Relaxed structures from a DFT study of Y in place of Al at the 180° domain wall on (11-20) in wurtzite AlN

They can include metastable forms and reference structures, such as a clean host or a free molecule. Learned potentials proposed many of the starting structures, and made any amorphous part.

The defect with the wall at one place (Al119N120Y), relaxed in r2SCAN+rVV10:
240
Lattice="9.9454 0 0 0 10.7515 0 -0.0003 2.6871 23.3518" pbc="T T T"
N 2.795 2.966 0.824
Al 4.71 2.978 0.829
N 7.765 2.97 0.828
Al 9.679 2.98 0.839
N 0.309 4.741 0.822
Al 2.224 4.729 0.825
N 5.279 4.741 0.82
Al 7.194 4.731 0.827
N 2.796 8.342 0.821
N 7.767 8.344 0.822
Al 4.71 8.354 0.826
Al 9.681 8.355 0.829
N 0.311 10.115 0.827
Al 2.224 10.104 0.828
N 5.28 10.116 0.822
Al 7.195 10.106 0.828
Al 4.696 0.272 2.346
Al 9.669 0.273 2.348
Al 2.21 2.059 2.347
Al 7.181 2.06 2.349
Al 4.695 5.649 2.344
Al 9.668 5.65 2.343
N 2.806 5.651 2.348
N 7.778 5.652 2.349
Al 2.21 7.435 2.345
N 5.292 7.433 2.35
Al 7.182 7.436 2.345
N 2.806 0.275 2.351
N 7.778 0.276 2.351
N 0.32 2.056 2.356
N 5.292 2.057 2.352
N 0.32 7.433 2.35
N 2.802 2.958 3.898
Al 4.698 2.959 3.898
N 7.774 2.958 3.899
Al 9.671 2.959 3.898
N 0.315 4.75 3.89
Al 2.212 4.748 3.894
N 5.288 4.75 3.895
Al 7.184 4.749 3.894
N 2.801 8.333 3.897
Al 4.698 8.335 3.897
N 7.774 8.334 3.896
Al 9.671 8.335 3.896
N 0.315 10.125 3.898
Al 2.212 10.124 3.897
N 5.288 10.126 3.898
Al 7.185 10.125 3.898
N 0.32 2.055 5.442
Al 2.209 2.058 5.448
N 5.292 2.056 5.445
Al 7.182 2.06 5.449
Al 4.696 5.649 5.445
Al 9.668 5.649 5.438
N 2.808 5.651 5.439
N 7.778 5.652 5.44
N 0.32 7.433 5.442
Al 2.21 7.435 5.448
N 5.292 7.433 5.444
Al 7.182 7.436 5.447
N 2.806 11.025 5.444
Al 4.696 11.024 5.449
N 7.778 11.027 5.445
Al 9.668 11.024 5.448
N 2.796 2.963 6.973
Al 4.71 2.976 6.969
N 7.766 2.97 6.973
Al 9.681 2.978 6.962
N 0.317 4.737 6.951
Al 2.23 4.726 6.959
N 5.277 4.74 6.969
Al 7.192 4.731 6.962
N 2.795 8.341 6.974
N 7.766 8.345 6.971
Al 4.71 8.354 6.969
Al 9.68 8.356 6.964
N 0.31 10.115 6.969
Al 2.224 10.104 6.968
N 5.28 10.117 6.975
Al 7.194 10.106 6.968
Al 2.896 2.038 8.607
Al 7.869 2.042 8.604
N 9.783 2.046 8.588
N 4.811 2.052 8.604
Al 0.413 5.67 8.57
N 2.327 5.655 8.593
Al 5.379 5.667 8.601
N 7.29 5.658 8.591
Al 2.897 7.417 8.608
N 4.81 7.43 8.604
Al 7.866 7.418 8.604
N 9.783 7.429 8.595
Al 0.408 11.037 8.601
N 2.324 11.027 8.604
Al 5.383 11.041 8.609
N 7.297 11.031 8.602
Al 0.42 2.959 10.106
N 2.311 2.962 10.13
Al 5.396 2.962 10.128
N 7.287 2.965 10.132
Al 2.908 4.745 10.119
N 4.795 4.745 10.126
N 9.772 4.744 10.064
Al 7.884 4.75 10.109
Al 0.423 8.329 10.122
N 2.312 8.334 10.136
Al 5.396 8.335 10.129
N 7.287 8.337 10.13
Al 2.912 10.119 10.127
N 4.8 10.119 10.134
Al 7.88 10.121 10.126
N 9.771 10.108 10.121
N 9.777 2.028 11.637
Al 0.416 5.626 11.61
Al 2.907 2.06 11.68
N 4.8 2.061 11.679
Al 7.882 2.052 11.675
N 2.323 5.638 11.686
Al 5.396 5.655 11.665
N 7.276 5.659 11.651
Al 2.9 7.438 11.691
N 4.795 7.442 11.685
Al 7.881 7.441 11.683
N 9.786 7.436 11.692
Al 0.428 11.018 11.655
N 2.323 11.018 11.68
Al 5.389 11.022 11.684
N 7.283 11.019 11.676
N 9.685 4.617 12.998
Al 0.415 2.907 13.181
Al 5.395 2.934 13.238
N 7.277 2.92 13.236
N 2.322 2.961 13.236
Al 2.977 4.74 13.222
N 4.87 4.741 13.224
Al 7.831 4.714 13.176
N 2.323 8.337 13.249
Al 0.416 8.406 13.224
Al 5.396 8.35 13.224
N 7.277 8.355 13.214
Al 2.905 10.136 13.242
N 4.8 10.137 13.242
Al 7.881 10.141 13.232
N 9.778 10.184 13.216
Al 2.898 2.067 14.799
N 4.795 2.062 14.799
Al 7.881 2.061 14.799
N 9.785 2.088 14.799
Y 0.346 5.639 14.8
N 2.551 5.645 14.799
Al 5.415 5.646 14.799
N 7.379 5.644 14.799
Al 2.977 7.461 14.799
N 4.871 7.461 14.799
Al 7.831 7.512 14.799
N 9.687 7.712 14.799
Al 0.414 11.037 14.799
N 2.312 11.025 14.799
Al 5.394 11.022 14.799
N 7.295 11.017 14.799
N 2.323 8.337 16.348
Al 0.415 2.907 16.416
Al 5.395 2.933 16.36
N 7.276 2.92 16.362
N 2.322 2.961 16.362
Al 2.978 4.74 16.375
N 4.871 4.741 16.373
Al 7.83 4.713 16.422
Al 0.416 8.407 16.373
Al 5.396 8.35 16.373
N 7.277 8.354 16.384
Al 2.905 10.136 16.355
N 4.8 10.137 16.356
Al 7.881 10.141 16.366
N 9.778 10.185 16.382
N 9.683 4.615 16.601
N 2.323 5.639 17.91
Al 5.395 5.654 17.935
N 7.275 5.66 17.947
Al 2.899 7.438 17.909
N 4.795 7.441 17.912
Al 7.88 7.441 17.916
N 9.786 7.435 17.904
Al 0.427 11.017 17.945
N 2.323 11.019 17.917
Al 5.389 11.021 17.917
N 7.283 11.019 17.922
Al 2.906 12.812 17.92
N 4.799 12.811 17.918
Al 7.881 12.804 17.925
Al 0.416 5.625 17.99
N 9.776 12.778 17.961
Al 0.416 2.957 19.486
N 2.315 2.957 19.47
Al 5.393 2.959 19.465
N 7.291 2.96 19.469
Al 2.906 4.747 19.473
N 4.799 4.749 19.474
N 9.777 4.748 19.535
Al 7.882 4.751 19.484
Al 0.42 8.326 19.471
N 2.316 8.329 19.464
Al 5.393 8.332 19.464
N 7.291 8.331 19.47
Al 2.909 10.12 19.465
N 4.804 10.123 19.466
Al 7.878 10.121 19.468
N 9.776 10.111 19.48
Al 5.395 5.648 21.027
N 2.317 5.651 21.023
N 7.282 5.651 21.029
Al 2.911 7.434 21.02
N 4.8 7.433 21.014
Al 7.881 7.433 21.024
N 9.772 7.431 21.022
Al 0.423 11.02 21.027
N 2.313 11.023 21.014
Al 5.396 11.023 21.019
N 7.286 11.025 21.016
Al 2.91 12.809 21.021
N 4.8 12.808 21.014
Al 7.882 12.81 21.023
N 9.771 12.802 21.03
Al 0.428 5.65 21.058
Al 0.409 2.976 22.549
N 2.325 2.964 22.546
Al 5.382 2.977 22.54
N 7.296 2.966 22.547
Al 2.899 4.726 22.545
N 4.811 4.738 22.549
Al 7.869 4.729 22.549
N 2.324 8.342 22.544
N 7.296 8.344 22.546
Al 0.41 8.355 22.543
Al 5.382 8.354 22.538
Al 2.897 10.104 22.539
N 4.811 10.117 22.543
Al 7.868 10.105 22.541
N 9.784 4.737 22.569
N 9.783 10.115 22.55

The defect with the wall at one place (Al119N120Y), relaxed in r2SCAN+rVV10:
240
Lattice="9.9454 0 0 0 10.7515 0 -0.0003 2.6871 23.3518" pbc="T T T"
N 2.804 2.968 0.808
Al 4.718 2.978 0.816
N 7.776 2.963 0.81
Al 9.692 2.974 0.807
N 0.317 4.734 0.794
Al 2.231 4.73 0.811
N 5.289 4.741 0.81
Al 7.204 4.727 0.813
N 2.81 8.347 0.797
N 7.773 8.343 0.799
Al 4.721 8.355 0.808
Al 9.687 8.359 0.776
N 0.317 10.117 0.801
Al 2.234 10.106 0.81
N 5.29 10.119 0.81
Al 7.203 10.105 0.814
N 2.813 0.274 2.336
Al 4.704 0.272 2.336
N 7.788 0.271 2.342
N 0.329 2.045 2.327
Al 2.22 2.058 2.332
N 5.3 2.056 2.34
Al 7.188 2.055 2.334
Al 4.704 5.65 2.334
N 7.789 5.65 2.336
Al 9.68 5.648 2.313
N 2.813 5.653 2.337
N 0.328 7.432 2.27
Al 2.216 7.439 2.315
N 5.305 7.434 2.332
Al 7.192 7.434 2.326
Al 9.677 11.018 2.328
N 0.323 4.717 3.842
Al 9.684 8.315 3.816
N 2.817 2.956 3.882
Al 4.711 2.959 3.89
N 7.777 2.955 3.886
Al 9.672 2.956 3.861
Al 2.218 4.74 3.881
N 5.3 4.75 3.885
Al 7.194 4.748 3.886
N 2.824 8.348 3.857
Al 4.705 8.343 3.872
N 7.777 8.327 3.892
N 0.314 10.124 3.899
Al 2.219 10.129 3.889
N 5.305 10.13 3.892
Al 7.201 10.126 3.897
N 0.416 7.305 5.203
N 0.322 2.122 5.422
Al 2.219 2.078 5.438
N 5.3 2.074 5.448
Al 7.195 2.073 5.448
N 2.824 5.609 5.442
Al 4.705 5.623 5.444
N 7.778 5.65 5.442
Al 9.685 5.596 5.387
Al 2.27 7.403 5.382
N 5.23 7.43 5.431
Al 7.123 7.429 5.429
N 2.823 11.043 5.419
Al 4.705 11.039 5.431
Al 9.684 11.096 5.43
N 7.778 11.025 5.455
N 2.805 2.954 7.005
Al 4.707 2.959 7.005
N 7.788 2.962 7.005
Al 9.686 2.975 7.005
Al 2.219 4.75 7.005
N 5.305 4.75 7.005
N 0.315 4.777 7.005
Al 7.202 4.755 7.005
N 2.72 8.333 7.005
Al 4.684 8.335 7.005
N 7.551 8.334 7.004
Y 9.756 8.329 7.005
N 5.229 10.15 7.005
Al 7.123 10.149 7.005
Al 2.269 10.202 7.005
N 0.413 10.403 7.005
N 0.322 2.122 8.588
Al 2.219 2.078 8.572
N 5.3 2.074 8.562
Al 7.195 2.073 8.561
N 2.823 5.609 8.567
Al 4.705 5.623 8.566
N 7.778 5.65 8.568
Al 9.685 5.596 8.622
Al 2.27 7.402 8.627
N 5.229 7.43 8.579
Al 7.123 7.429 8.58
N 2.823 11.043 8.59
Al 4.704 11.039 8.579
N 7.777 11.025 8.554
Al 9.683 11.096 8.579
N 0.416 7.305 8.806
N 2.817 2.956 10.128
Al 4.711 2.958 10.122
N 7.777 2.956 10.123
Al 2.218 4.741 10.131
N 5.301 4.748 10.124
Al 7.194 4.749 10.126
Al 4.705 8.342 10.14
N 7.777 8.328 10.116
N 0.314 10.124 10.11
Al 2.219 10.13 10.122
N 5.305 10.129 10.117
Al 7.201 10.127 10.114
Al 9.673 2.955 10.151
N 0.323 4.716 10.166
N 2.824 8.348 10.152
Al 9.683 8.314 10.195
N 0.324 2.049 11.685
Al 2.222 2.058 11.673
N 5.296 2.06 11.672
Al 7.191 2.057 11.671
N 2.809 5.649 11.674
Al 4.706 5.648 11.67
N 7.784 5.646 11.675
Al 9.683 5.646 11.692
N 0.322 7.437 11.74
Al 2.217 7.44 11.689
N 5.3 7.438 11.68
Al 7.194 7.436 11.678
N 2.808 11.02 11.676
Al 4.706 11.021 11.669
N 7.784 11.018 11.67
Al 9.68 11.015 11.676
N 2.814 2.962 13.221
Al 4.703 2.96 13.224
N 7.786 2.96 13.219
Al 9.677 2.956 13.232
N 0.329 4.739 13.235
Al 2.218 4.747 13.229
N 5.3 4.745 13.22
Al 7.19 4.745 13.227
N 2.817 8.339 13.235
Al 4.705 8.336 13.232
N 7.783 8.339 13.228
N 0.328 10.12 13.228
Al 2.219 10.122 13.23
N 5.3 10.122 13.219
Al 7.188 10.123 13.225
Al 9.672 8.339 13.263
Al 2.231 2.042 14.746
Al 7.203 2.041 14.745
N 5.289 2.053 14.749
Al 4.717 5.665 14.745
Al 4.717 11.043 14.744
N 7.775 11.03 14.749
Al 9.69 11.044 14.748
N 0.317 2.052 14.756
N 2.803 5.655 14.752
N 7.775 5.652 14.752
Al 9.691 5.664 14.754
N 0.316 7.425 14.774
Al 2.231 7.417 14.755
N 5.289 7.427 14.754
Al 7.201 7.414 14.75
N 2.803 11.032 14.752
Al 0.419 2.978 16.386
N 2.333 2.968 16.379
Al 5.39 2.978 16.383
N 7.304 2.965 16.378
Al 2.905 4.729 16.385
N 4.82 4.74 16.379
Al 7.876 4.727 16.386
N 9.789 4.738 16.385
N 2.335 8.345 16.386
N 7.305 8.342 16.381
Al 0.42 8.355 16.396
Al 5.39 8.354 16.386
Al 2.906 10.106 16.384
N 4.82 10.117 16.377
Al 7.876 10.104 16.383
N 9.79 10.116 16.379
Al 2.918 2.06 17.903
Al 0.431 5.648 17.905
Al 5.404 5.647 17.904
N 7.294 5.65 17.909
N 2.322 5.651 17.909
Al 2.919 7.435 17.907
N 4.808 7.432 17.91
Al 7.89 7.434 17.905
N 9.78 7.431 17.913
Al 0.432 11.025 17.9
N 2.322 11.027 17.906
Al 5.404 11.024 17.902
N 7.294 11.026 17.906
N 4.808 12.808 17.907
Al 7.89 12.81 17.903
N 9.78 12.808 17.908
N 9.785 10.125 19.448
Al 0.429 2.959 19.454
N 2.326 2.958 19.454
Al 5.402 2.959 19.455
N 7.299 2.957 19.454
Al 2.915 4.748 19.456
N 4.812 4.749 19.456
Al 7.888 4.747 19.455
N 9.785 4.749 19.455
Al 0.429 8.334 19.456
N 2.326 8.334 19.456
Al 5.402 8.334 19.456
N 7.298 8.333 19.456
Al 2.916 10.124 19.452
N 4.812 10.125 19.452
Al 7.888 10.123 19.451
Al 0.432 5.647 21.006
Al 5.404 5.647 21.007
N 7.294 5.649 21.002
N 2.322 5.651 21.003
Al 2.918 7.435 21.007
N 4.808 7.431 21.003
Al 7.891 7.433 21.006
N 9.78 7.431 21
Al 0.432 11.024 20.996
N 2.322 11.027 20.998
Al 5.404 11.024 21.003
N 7.292 11.026 20.996
Al 2.918 12.811 21.005
N 4.808 12.809 21.002
Al 7.89 12.81 21.006
N 9.78 12.808 21
Al 0.42 2.98 22.522
N 2.334 2.968 22.529
Al 5.39 2.978 22.527
N 7.305 2.965 22.532
Al 2.906 4.73 22.526
N 4.82 4.741 22.533
Al 7.876 4.727 22.526
N 9.79 4.739 22.527
N 2.334 8.345 22.53
N 7.304 8.338 22.531
Al 0.419 8.354 22.52
Al 5.39 8.351 22.527
Al 2.909 10.106 22.52
N 4.823 10.115 22.527
Al 7.87 10.101 22.517
N 9.783 10.113 22.509

The defect with the wall at one place (Al119N120Y), relaxed in r2SCAN+rVV10:
240
Lattice="9.9454 0 0 0 10.7515 0 -0.0003 2.6871 23.3518" pbc="T T T"
N 2.796 2.966 0.814
Al 4.711 2.978 0.82
N 7.768 2.967 0.815
Al 9.682 2.979 0.819
N 0.31 4.739 0.816
Al 2.224 4.728 0.82
N 5.282 4.74 0.815
Al 7.196 4.729 0.821
N 2.796 8.342 0.816
N 7.768 8.343 0.817
Al 4.711 8.353 0.821
Al 9.682 8.354 0.822
N 0.31 10.115 0.808
Al 2.224 10.104 0.816
N 5.281 10.116 0.812
Al 7.195 10.104 0.817
N 2.808 0.274 2.339
Al 4.697 0.272 2.336
N 7.779 0.275 2.339
Al 9.669 0.273 2.327
N 0.321 2.057 2.341
Al 2.211 2.058 2.337
N 5.293 2.057 2.344
Al 7.183 2.06 2.338
N 2.808 5.649 2.344
Al 4.697 5.647 2.34
Al 9.67 5.647 2.338
N 7.78 5.65 2.345
N 0.322 7.43 2.341
Al 2.211 7.434 2.339
N 5.293 7.431 2.344
Al 7.183 7.434 2.34
N 2.803 2.957 3.89
Al 4.7 2.958 3.892
N 7.775 2.958 3.89
Al 9.672 2.96 3.887
N 0.316 4.749 3.888
Al 2.213 4.747 3.89
N 5.29 4.749 3.892
Al 7.186 4.749 3.893
N 2.803 8.331 3.891
Al 4.7 8.333 3.892
N 7.775 8.332 3.891
Al 9.673 8.332 3.886
N 0.317 10.123 3.869
Al 2.213 10.122 3.884
N 5.29 10.124 3.885
Al 7.185 10.123 3.884
N 0.32 2.054 5.432
Al 2.21 2.056 5.439
N 5.294 2.058 5.442
Al 7.185 2.061 5.443
N 2.809 5.647 5.437
Al 4.698 5.646 5.444
N 7.779 5.649 5.443
Al 9.67 5.644 5.441
N 0.319 7.428 5.43
Al 2.208 7.431 5.441
N 5.295 7.43 5.44
Al 7.185 7.436 5.445
N 2.813 11.027 5.427
Al 4.699 11.024 5.434
N 7.778 11.027 5.429
Al 9.669 11.023 5.412
N 0.334 10.113 6.905
Al 2.241 10.1 6.948
N 2.789 2.956 6.97
Al 4.702 2.973 6.968
N 7.775 2.966 6.968
Al 9.687 2.971 6.96
N 0.32 4.727 6.956
Al 2.233 4.722 6.959
N 5.276 4.735 6.972
Al 7.192 4.726 6.966
N 2.797 8.334 6.967
Al 4.71 8.349 6.964
N 7.767 8.352 6.969
Al 9.683 8.358 6.95
N 5.271 10.115 6.961
Al 7.187 10.111 6.951
Al 0.399 11.024 8.526
Al 2.883 2.039 8.612
N 4.794 2.057 8.608
Al 7.87 2.05 8.607
N 9.793 2.053 8.611
N 2.333 5.645 8.596
Al 0.42 5.657 8.578
Al 5.377 5.663 8.606
N 7.287 5.653 8.596
Al 2.897 7.412 8.602
N 4.806 7.425 8.599
Al 7.874 7.408 8.595
N 9.786 7.391 8.553
N 2.326 11.018 8.601
Al 5.379 11.052 8.589
N 7.272 11.053 8.574
N 9.674 9.987 9.881
Al 0.418 3.031 10.119
N 2.316 2.962 10.148
Al 5.397 2.976 10.119
N 7.272 2.984 10.113
Al 2.908 4.755 10.136
N 4.795 4.756 10.142
Al 7.883 4.764 10.126
N 9.773 4.803 10.115
Al 0.417 8.286 10.07
N 2.316 8.339 10.133
Al 5.397 8.312 10.131
N 7.272 8.301 10.133
Al 2.977 10.112 10.113
N 4.863 10.112 10.122
Al 7.83 10.088 10.065
Al 2.976 2.083 11.697
N 4.87 2.085 11.695
Al 7.83 2.136 11.697
N 9.686 2.334 11.695
N 2.311 5.648 11.694
Al 5.393 5.647 11.697
N 7.295 5.642 11.695
Al 0.413 5.663 11.696
Al 2.897 7.441 11.696
N 4.794 7.437 11.694
Al 7.881 7.438 11.695
N 9.784 7.467 11.692
Y 0.343 11.012 11.687
N 2.548 11.019 11.693
Al 5.414 11.021 11.696
N 7.378 11.019 11.693
N 2.322 2.961 13.244
Al 0.415 3.03 13.268
Al 5.395 2.974 13.269
N 7.276 2.979 13.28
Al 2.904 4.76 13.25
N 4.799 4.761 13.252
Al 7.88 4.766 13.262
N 9.777 4.809 13.277
Al 0.414 8.284 13.311
N 2.321 8.337 13.257
Al 5.394 8.309 13.255
N 7.276 8.297 13.257
Al 2.975 10.116 13.269
N 4.869 10.116 13.269
Al 7.829 10.091 13.316
N 9.684 9.994 13.492
Al 2.899 2.062 14.804
N 4.794 2.065 14.808
Al 7.881 2.065 14.812
N 9.785 2.059 14.8
Al 0.426 5.642 14.839
N 2.322 5.642 14.812
Al 5.388 5.645 14.812
N 7.282 5.643 14.818
Al 2.906 7.436 14.815
N 4.799 7.435 14.814
Al 7.881 7.428 14.82
N 2.322 11.015 14.806
Al 5.394 11.029 14.829
N 7.275 11.035 14.841
N 9.776 7.403 14.855
Al 0.416 11.002 14.882
Al 0.419 2.95 16.367
N 2.315 2.954 16.359
Al 5.393 2.956 16.361
N 7.291 2.956 16.365
Al 2.908 4.745 16.362
N 4.803 4.746 16.362
Al 7.877 4.746 16.364
N 9.775 4.735 16.374
Al 0.416 8.332 16.382
N 2.315 8.333 16.364
Al 5.392 8.334 16.362
N 7.29 8.336 16.364
Al 2.905 10.124 16.369
N 4.799 10.124 16.369
Al 7.881 10.127 16.38
N 9.777 10.123 16.428
Al 2.908 2.062 17.912
N 4.804 2.061 17.911
Al 0.419 5.641 17.919
N 2.317 5.644 17.911
Al 5.393 5.644 17.912
N 7.289 5.645 17.913
Al 2.906 7.436 17.913
N 4.804 7.436 17.912
Al 7.878 7.436 17.916
N 9.775 7.43 17.927
Al 0.424 11.023 17.949
N 2.32 11.023 17.92
Al 5.391 11.021 17.919
N 7.286 11.022 17.925
Al 7.878 12.811 17.916
N 9.776 12.81 17.919
Al 0.421 2.959 19.463
N 2.318 2.957 19.462
Al 5.394 2.958 19.459
N 7.29 2.958 19.464
Al 2.907 4.748 19.46
N 4.804 4.749 19.462
Al 7.879 4.748 19.461
N 9.776 4.747 19.468
Al 0.42 8.332 19.469
N 2.318 8.332 19.464
Al 5.393 8.332 19.461
N 7.29 8.332 19.465
Al 2.909 10.123 19.465
N 4.804 10.123 19.467
Al 7.879 10.123 19.469
N 9.776 10.122 19.485
Al 0.424 5.647 21.017
N 2.314 5.649 21.009
Al 5.397 5.647 21.014
N 7.286 5.649 21.01
Al 2.911 7.433 21.015
N 4.8 7.431 21.01
Al 7.883 7.433 21.016
N 9.772 7.43 21.015
Al 0.425 11.024 21.027
N 2.315 11.025 21.013
Al 5.397 11.023 21.017
N 7.285 11.026 21.015
Al 2.911 12.81 21.013
N 4.8 12.808 21.008
Al 7.883 12.81 21.015
N 9.773 12.807 21.011
Al 0.411 2.978 22.531
N 2.326 2.966 22.536
Al 5.383 2.977 22.531
N 7.297 2.966 22.538
Al 2.898 4.728 22.532
N 4.812 4.74 22.538
Al 7.869 4.728 22.533
N 9.784 4.739 22.539
N 2.325 8.341 22.539
N 7.297 8.341 22.54
Al 0.411 8.353 22.536
Al 5.383 8.352 22.534
Al 2.898 10.103 22.535
N 4.812 10.114 22.54
Al 7.869 10.103 22.537
N 9.784 10.114 22.545

The defect with the wall at one place (Al119N120Y), relaxed in r2SCAN+rVV10:
240
Lattice="9.9454 0 0 0 10.7515 0 -0.0003 2.6871 23.3518" pbc="T T T"
N 2.794 2.966 0.815
Al 4.708 2.978 0.819
N 7.766 2.967 0.813
Al 9.681 2.979 0.819
N 0.308 4.739 0.816
Al 2.222 4.728 0.821
N 5.279 4.74 0.815
Al 7.194 4.729 0.82
N 2.794 8.342 0.815
N 7.766 8.343 0.816
Al 4.708 8.354 0.82
Al 9.68 8.354 0.822
N 0.308 10.115 0.809
Al 2.222 10.104 0.818
N 5.279 10.116 0.811
Al 7.193 10.105 0.816
N 2.804 0.275 2.341
Al 4.693 0.273 2.333
N 7.777 0.276 2.336
Al 9.666 0.273 2.328
N 0.318 2.057 2.342
Al 2.207 2.058 2.338
N 5.29 2.057 2.343
Al 7.18 2.06 2.336
N 2.805 5.649 2.345
Al 4.694 5.648 2.338
Al 9.667 5.648 2.337
N 7.777 5.65 2.342
N 0.319 7.431 2.342
Al 2.208 7.434 2.338
N 5.291 7.432 2.343
Al 7.18 7.434 2.338
N 2.799 2.957 3.891
Al 4.696 2.958 3.892
N 7.771 2.96 3.886
Al 9.668 2.959 3.89
N 0.314 4.748 3.887
Al 2.211 4.748 3.893
N 5.285 4.749 3.89
Al 7.183 4.75 3.891
N 2.8 8.332 3.89
Al 4.697 8.333 3.891
N 7.772 8.335 3.888
Al 9.67 8.332 3.888
N 0.315 10.122 3.871
Al 2.211 10.123 3.889
N 5.285 10.124 3.883
Al 7.181 10.125 3.881
N 0.311 2.06 5.437
Al 2.207 2.059 5.438
N 5.284 2.062 5.441
Al 7.182 2.063 5.433
N 2.799 5.643 5.444
Al 4.696 5.646 5.438
N 7.773 5.647 5.438
Al 9.671 5.643 5.434
N 0.311 7.434 5.434
Al 2.208 7.435 5.436
N 5.289 7.436 5.439
Al 7.187 7.438 5.437
N 2.799 11.022 5.436
Al 4.692 11.023 5.428
N 7.772 11.024 5.423
Al 9.67 11.022 5.407
N 0.323 10.125 6.94
N 2.794 2.952 6.995
Al 4.683 2.961 6.991
N 7.778 2.966 6.98
Al 9.668 2.952 6.994
N 0.318 4.732 6.979
Al 2.207 4.74 6.995
N 5.288 4.743 6.987
Al 7.178 4.748 6.987
N 2.807 8.338 6.982
Al 4.693 8.335 6.987
N 7.778 8.342 6.991
Al 9.673 8.34 6.988
Al 2.213 10.124 6.993
N 5.285 10.119 6.969
Al 7.167 10.124 6.965
Al 9.627 11.03 8.435
N 0.302 2.042 8.539
Al 2.227 2.025 8.53
N 5.264 2.071 8.522
Al 7.175 2.067 8.504
N 2.8 5.641 8.521
Al 4.709 5.66 8.516
N 7.763 5.656 8.508
Al 9.678 5.669 8.485
N 0.341 7.398 8.476
Al 2.244 7.407 8.504
N 5.269 7.426 8.515
Al 7.185 7.412 8.509
N 2.82 11.016 8.528
Al 4.741 11.047 8.501
N 7.71 11.055 8.483
N 9.684 9.962 9.92
N 7.283 2.997 10.131
Al 0.409 3.055 10.142
N 9.795 4.809 10.133
Al 0.407 8.289 10.11
N 4.899 10.114 10.133
Al 7.81 10.071 10.09
N 2.331 2.963 10.164
Al 5.386 3.002 10.152
Al 2.896 4.737 10.166
N 4.807 4.758 10.165
Al 7.878 4.752 10.156
N 2.337 8.336 10.152
Al 5.385 8.325 10.164
N 7.278 8.3 10.161
Al 2.988 10.08 10.151
Al 2.982 2.077 11.69
N 4.868 2.081 11.697
Al 7.835 2.136 11.69
N 9.684 2.337 11.696
N 2.311 5.648 11.7
Al 5.4 5.649 11.696
N 7.294 5.646 11.699
Al 0.421 5.662 11.698
Al 2.903 7.434 11.695
N 4.792 7.433 11.701
Al 7.887 7.435 11.696
N 9.784 7.455 11.703
Y 0.352 11.021 11.676
N 2.551 11.016 11.694
Al 5.426 11.025 11.692
N 7.377 11.026 11.693
N 2.325 2.956 13.243
Al 0.419 3.029 13.27
Al 5.398 2.974 13.271
N 7.279 2.977 13.279
Al 2.909 4.756 13.255
N 4.803 4.76 13.254
Al 7.883 4.763 13.265
N 9.78 4.807 13.28
Al 0.419 8.286 13.314
N 2.325 8.333 13.259
Al 5.399 8.311 13.26
N 7.28 8.297 13.259
Al 2.978 10.113 13.272
N 4.872 10.117 13.267
Al 7.836 10.091 13.314
N 9.691 9.996 13.484
Al 2.901 2.06 14.804
N 4.797 2.064 14.808
Al 7.883 2.065 14.81
N 9.788 2.058 14.8
Al 0.429 5.642 14.841
N 2.325 5.641 14.814
Al 5.391 5.645 14.813
N 7.285 5.643 14.819
Al 2.908 7.434 14.816
N 4.801 7.435 14.815
Al 7.884 7.428 14.821
N 2.325 11.013 14.806
Al 5.398 11.028 14.828
N 7.279 11.034 14.84
N 9.778 7.404 14.857
Al 0.419 11.001 14.879
Al 0.421 2.95 16.367
N 2.317 2.953 16.359
Al 5.395 2.955 16.361
N 7.293 2.955 16.365
Al 2.91 4.744 16.364
N 4.805 4.745 16.363
Al 7.879 4.745 16.365
N 9.777 4.735 16.375
Al 0.418 8.332 16.384
N 2.317 8.333 16.365
Al 5.395 8.334 16.363
N 7.292 8.336 16.365
Al 2.907 10.123 16.369
N 4.801 10.124 16.368
Al 7.884 10.127 16.379
N 9.779 10.123 16.426
Al 2.909 2.061 17.912
N 4.805 2.06 17.911
Al 0.42 5.64 17.92
N 2.318 5.643 17.912
Al 5.394 5.644 17.912
N 7.29 5.645 17.914
Al 2.907 7.435 17.915
N 4.805 7.435 17.912
Al 7.88 7.436 17.916
N 9.776 7.43 17.927
Al 0.425 11.022 17.948
N 2.321 11.022 17.92
Al 5.392 11.02 17.918
N 7.287 11.022 17.925
Al 7.879 12.811 17.916
N 9.777 12.81 17.919
Al 0.421 2.958 19.464
N 2.318 2.957 19.462
Al 5.394 2.958 19.459
N 7.29 2.958 19.464
Al 2.908 4.747 19.461
N 4.804 4.748 19.462
Al 7.88 4.748 19.462
N 9.777 4.747 19.468
Al 0.421 8.332 19.47
N 2.318 8.332 19.464
Al 5.394 8.332 19.461
N 7.29 8.332 19.465
Al 2.909 10.122 19.466
N 4.804 10.123 19.466
Al 7.88 10.123 19.469
N 9.776 10.121 19.485
Al 0.424 5.647 21.017
N 2.313 5.649 21.009
Al 5.396 5.647 21.014
N 7.286 5.649 21.01
Al 2.91 7.433 21.016
N 4.8 7.431 21.01
Al 7.882 7.433 21.017
N 9.772 7.43 21.016
Al 0.424 11.023 21.027
N 2.314 11.025 21.013
Al 5.396 11.023 21.017
N 7.285 11.026 21.015
Al 2.911 12.809 21.014
N 4.8 12.807 21.008
Al 7.882 12.809 21.015
N 9.773 12.807 21.011
Al 0.41 2.978 22.532
N 2.325 2.966 22.537
Al 5.381 2.978 22.531
N 7.295 2.966 22.536
Al 2.896 4.728 22.533
N 4.81 4.74 22.538
Al 7.868 4.728 22.533
N 9.783 4.739 22.54
N 2.324 8.341 22.54
N 7.296 8.341 22.539
Al 0.41 8.352 22.536
Al 5.382 8.353 22.533
Al 2.897 10.103 22.535
N 4.81 10.115 22.54
Al 7.868 10.103 22.536
N 9.783 10.114 22.545
